Relaxed surfaces of Sc2Te3 (P2/m)

Miller indices refer to the conventional cell with roughly a = 7.1 Å, b = 12.4 Å, c = 13.8 Å, beta = 100.6°. A slab's termination, or an adsorbate's site, needn't be the most stable one. Unless it was free, the lattice is the bulk crystal's, which may come from another functional.

A (101) slab (32 Sc and 48 Te atoms), relaxed in r2SCAN+rVV10 with the first 40 atoms held:
80
Lattice="12.3724 0 0 0 16.6578 0 0 0 23.7362" pbc="T T F"
Te 6.186 2.128 10.401
Te 2.057 2.181 10.401
Te 10.315 2.181 10.401
Sc 0 4.26 10.401
Te 2.053 6.319 10.399
Te 6.186 6.291 10.397
Te 10.319 6.319 10.399
Sc 0 8.371 10.436
Sc 4.189 12.482 10.394
Sc 8.184 12.482 10.394
Sc 4.189 4.26 10.479
Sc 8.184 4.26 10.479
Te 2.053 10.423 10.473
Te 10.319 10.423 10.473
Te 6.186 10.45 10.475
Sc 0 12.481 10.471
Te 2.057 14.561 10.471
Te 6.186 14.614 10.471
Te 10.315 14.561 10.471
Te 4.118 0.041 13.278
Te 8.254 0.041 13.278
Te 0 0.053 13.258
Sc 2.111 2.258 13.308
Sc 10.261 2.258 13.308
Te 0 4.233 13.327
Te 4.122 4.214 13.332
Te 8.251 4.214 13.332
Te 4.122 8.384 13.348
Te 8.251 8.384 13.348
Sc 6.186 10.328 13.302
Sc 2.066 14.628 13.34
Sc 6.186 14.628 13.34
Sc 10.306 14.628 13.34
Sc 6.186 2.27 13.378
Te 0 8.365 13.353
Sc 2.111 10.34 13.372
Sc 10.261 10.34 13.372
Te 0 12.546 13.422
Te 4.118 12.557 13.402
Te 8.254 12.557 13.402
Te 4.102 8.07 6.874
Te 8.271 8.07 6.874
Te 0 0.104 7.038
Te 4.121 0.09 7.035
Te 8.251 0.09 7.035
Te 0 4.128 7.308
Te 4.121 4.089 7.358
Te 8.251 4.089 7.358
Te 0 8.287 7.476
Te 0 12.724 7.486
Te 4.128 12.732 7.452
Te 8.245 12.732 7.452
Sc 2.093 6.406 7.593
Sc 6.186 6.416 7.596
Sc 10.279 6.406 7.593
Sc 6.186 2.045 7.677
Sc 2.075 2.05 7.671
Sc 10.298 2.05 7.671
Sc 2.056 14.629 7.726
Sc 6.186 14.638 7.71
Sc 10.316 14.629 7.726
Sc 0 0.069 16.067
Sc 4.152 0.119 16.097
Sc 8.221 0.119 16.097
Sc 4.233 8.382 16.142
Sc 8.14 8.382 16.142
Te 6.186 2.142 16.231
Te 2.004 2.187 16.235
Te 10.368 2.187 16.235
Sc 0 4.564 16.179
Sc 0 8.375 16.184
Te 2.056 10.372 16.248
Te 10.316 10.372 16.248
Te 6.186 10.498 16.203
Te 2.084 14.778 16.222
Te 6.186 14.766 16.208
Te 10.289 14.778 16.222
Te 2.031 6.351 16.604
Te 10.342 6.351 16.604
Te 6.186 6.483 16.722
